Relaxed surfaces of LaRa2BaPd4 (Pm)

Miller indices refer to the conventional cell with roughly a = 8.3 Å, b = 4.7 Å, c = 6.3 Å, beta = 90.5°. A slab's termination, or an adsorbate's site, needn't be the most stable one. Unless it was free, the lattice is the bulk crystal's, which may come from another functional.

A (001) slab (2 Ba, 2 La, 8 Pd and 4 Ra atoms), relaxed in r2SCAN with the first 7 atoms held:
16
Lattice="4.6212 0 0 0 8.2508 0 0 0 27.0511" pbc="T T F"
Pd 2.311 4.33 11.268
La 0 6.329 11.293
Pd 2.311 7.871 12.517
Ra 0 2.124 12.72
Pd 0 7.346 14.331
Ra 2.311 5.107 14.491
Ba 2.311 0.844 15.88
Ra 2.311 5.201 7.983
Pd 0 7.361 8.674
Ba 2.311 1.208 9.406
Pd 0 3.7 9.821
Pd 0 3.309 16.212
Pd 2.311 4.037 17.691
La 0 5.93 17.664
Pd 2.311 7.592 18.551
Ra 0 1.923 19.218

A (101) slab (3 Ba, 3 La, 12 Pd and 6 Ra atoms), relaxed in r2SCAN with the first 10 atoms held:
24
Lattice="4.6212 0 0 0 10.1475 0 0 0 30.9673" pbc="T T F"
Ra 2.311 4.115 12.646
Ra 0 0.681 13.141
La 0 6.784 14.57
Pd 2.311 8.752 14.555
Pd 0 3.718 15.057
Pd 2.311 5.212 15.806
Pd 0 9.484 16.296
Ba 2.311 1.669 16.404
Ra 2.311 7.841 17.827
Ra 0 4.407 18.321
Ra 0 6.954 8.026
La 0 2.901 9.401
Pd 2.311 4.996 9.422
Pd 0 0.004 9.94
Pd 2.311 1.48 10.603
Pd 0 5.708 11.017
Ba 2.311 8.117 11.201
La 0 0.329 19.685
Pd 2.311 2.342 19.77
Pd 0 7.361 20.292
Pd 2.311 8.948 20.84
Pd 0 2.863 21.316
Ba 2.311 5.581 21.721
Ra 2.311 1.234 22.915

A (101) slab (6 Ba, 6 La, 24 Pd and 12 Ra atoms), relaxed in r2SCAN with the first 20 atoms held:
48
Lattice="4.6212 0 0 0 20.2951 0 0 0 31.4616" pbc="T T F"
Ra 2.311 4.115 12.646
Ra 2.311 14.263 12.646
Ra 0 0.681 13.141
Ra 0 10.829 13.141
La 0 6.784 14.57
Pd 2.311 8.752 14.555
La 0 16.931 14.57
Pd 2.311 18.9 14.555
Pd 0 3.718 15.057
Pd 0 13.866 15.057
Pd 2.311 5.212 15.806
Pd 2.311 15.36 15.806
Pd 0 9.484 16.296
Pd 0 19.631 16.296
Ba 2.311 1.669 16.404
Ba 2.311 11.817 16.404
Ra 2.311 7.841 17.827
Ra 2.311 17.989 17.827
Ra 0 4.407 18.321
Ra 0 14.555 18.321
Ra 0 17.346 8.067
La 0 2.893 9.343
La 0 13.298 9.351
Pd 2.311 15.331 9.454
Pd 2.311 4.598 9.647
Pd 0 10.55 10.036
Pd 0 20.28 9.954
Pd 2.311 1.473 10.571
Ba 2.311 7.989 10.551
Pd 2.311 11.85 10.601
Pd 0 5.695 11.079
Pd 0 15.961 11.07
Ba 2.311 18.31 11.259
La 0 10.472 19.635
Pd 2.311 12.438 19.721
Pd 2.311 2.34 19.767
La 0 0.353 19.898
Pd 0 7.42 20.258
Pd 0 17.496 20.384
Pd 2.311 8.983 20.82
Pd 2.311 19.111 21.247
Pd 0 3.069 21.287
Pd 0 12.893 21.319
Ba 2.311 15.355 21.586
Ba 2.311 5.77 21.724
Ra 2.311 1.772 23.034
Ra 2.311 11.279 22.952
Ra 0 18.342 23.447

A (211) slab (4 Ba, 4 La, 16 Pd and 8 Ra atoms), relaxed in r2SCAN with the first 16 atoms held:
32
Lattice="7.8788 0 0 -2.0882 10.953 0 0 0 25.7924" pbc="T T F"
La 1.152 6.788 10.828
Pd 2.577 9.49 10.775
Pd 3.564 4.746 11.362
Ra 7.294 0.76 11.459
Ra 5.149 7.545 11.547
Pd 0.718 3.906 11.678
Pd 0.023 9.413 12.04
Ba 3.383 1.575 12.202
La 6.321 4.322 13.644
Pd -0.133 7.024 13.59
Pd 0.854 2.28 14.177
Ra 2.495 9.246 14.274
Ra 2.439 5.079 14.362
Pd 5.886 1.44 14.494
Pd 5.191 6.946 14.856
Ba -1.416 10.062 15.017
Pd 7.179 0.683 8.292
La 4.031 9.14 8.311
Ra 0.087 9.977 8.501
Ra 2.133 3.313 8.562
Pd 6.327 7.264 8.754
Pd 3.515 6.376 9.022
Pd 4.628 0.997 9.271
Ba 6.005 4.063 9.281
La 3.734 1.888 16.371
Pd 5.124 4.529 16.38
Pd 3.62 10.841 16.841
Ra -0.238 6.688 17.042
Pd 1.084 9.774 17.025
Ra -0.24 2.478 17.386
Pd 2.521 4.569 17.416
Ba 3.677 7.596 17.792
